Relaxed surfaces of Mg2CdF6 (P-31m)

Miller indices refer to the conventional cell with roughly a = 5.2 Å, c = 4.7 Å. A slab's termination, or an adsorbate's site, needn't be the most stable one. Unless it was free, the lattice is the bulk crystal's, which may come from another functional.

A (10-11) slab (3 Cd, 18 F and 6 Mg atoms), relaxed in r2SCAN:
27
Lattice="5.1852 0 0 2.5926 6.5077 0 0 0 23.2825" pbc="T T F"
F 3.6 1.112 7.211
F 4.306 3.836 7.518
Mg 5.043 2.119 7.907
F 0.852 0.345 8.063
F 1.629 2.765 8.433
Cd 2.629 4.796 8.436
Mg 2.56 0.988 8.804
F 5.951 5.69 9.255
F 4.184 1.861 9.649
F 3.516 4.612 10.472
F 1.8 0.746 10.641
Mg 5.188 5.485 11.073
F 6.118 3.743 11.372
Cd 5.185 1.705 11.641
F 6.845 6.174 11.91
Mg 2.589 4.432 12.209
F 3.386 2.663 12.641
F 4.262 5.305 12.811
F 1.001 1.549 13.633
F 1.827 4.226 14.028
Mg 2.625 2.421 14.478
F 3.556 0.644 14.849
Cd 5.149 5.12 14.847
F 4.333 3.064 15.22
Mg 5.327 1.29 15.375
F 3.471 6.081 15.764
F 1.585 2.297 16.072

A (10-11) slab with CO added as an adsorbate (1 C, 3 Cd, 18 F, 6 Mg and 1 O atoms), relaxed in r2SCAN with the first 17 atoms held:
29
Lattice="5.1852 0 0 2.5926 6.5077 0 0 0 23.2825" pbc="T T F"
F 3.6 1.112 5.961
F 4.306 3.836 6.268
Mg 5.043 2.119 6.657
F 0.852 0.345 6.813
F 1.629 2.765 7.183
Cd 2.629 4.796 7.186
Mg 2.56 0.988 7.554
F 5.951 5.69 8.005
F 4.184 1.861 8.399
F 3.516 4.612 9.222
F 1.8 0.746 9.391
Mg 5.188 5.485 9.823
F 6.118 3.743 10.122
Cd 5.185 1.705 10.391
F 6.845 6.174 10.66
Mg 2.589 4.432 10.959
F 3.386 2.663 11.391
F 4.27 5.294 11.584
F 0.979 1.542 12.383
F 1.815 4.209 12.759
Mg 2.591 2.421 13.206
F 3.51 0.665 13.56
Cd 5.122 5.125 13.657
F 4.274 3.049 14.006
Mg 5.276 1.294 14.095
F 3.366 6.087 14.553
F 1.548 2.287 14.823
C 6.302 4.781 15.791
O 6.8 4.633 16.786

A (10-11) slab with CO added as an adsorbate (1 C, 3 Cd, 18 F, 6 Mg and 1 O atoms), relaxed in r2SCAN with the first 17 atoms held:
29
Lattice="5.1852 0 0 2.5926 6.5077 0 0 0 23.2825" pbc="T T F"
F 3.6 1.112 5.961
F 4.306 3.836 6.268
Mg 5.043 2.119 6.657
F 0.852 0.345 6.813
F 1.629 2.765 7.183
Cd 2.629 4.796 7.186
Mg 2.56 0.988 7.554
F 5.951 5.69 8.005
F 4.184 1.861 8.399
F 3.516 4.612 9.222
F 1.8 0.746 9.391
Mg 5.188 5.485 9.823
F 6.118 3.743 10.122
Cd 5.185 1.705 10.391
F 6.845 6.174 10.66
Mg 2.589 4.432 10.959
F 3.386 2.663 11.391
F 4.255 5.316 11.55
F 0.981 1.559 12.421
F 1.839 4.23 12.781
Mg 2.63 2.416 13.217
F 3.574 0.65 13.546
Cd 5.154 5.144 13.564
F 4.339 3.097 13.962
Mg 5.32 1.307 14.209
F 3.518 6.095 14.56
F 1.642 2.301 14.853
C 4.244 1.402 16.389
O 3.761 1.514 17.395
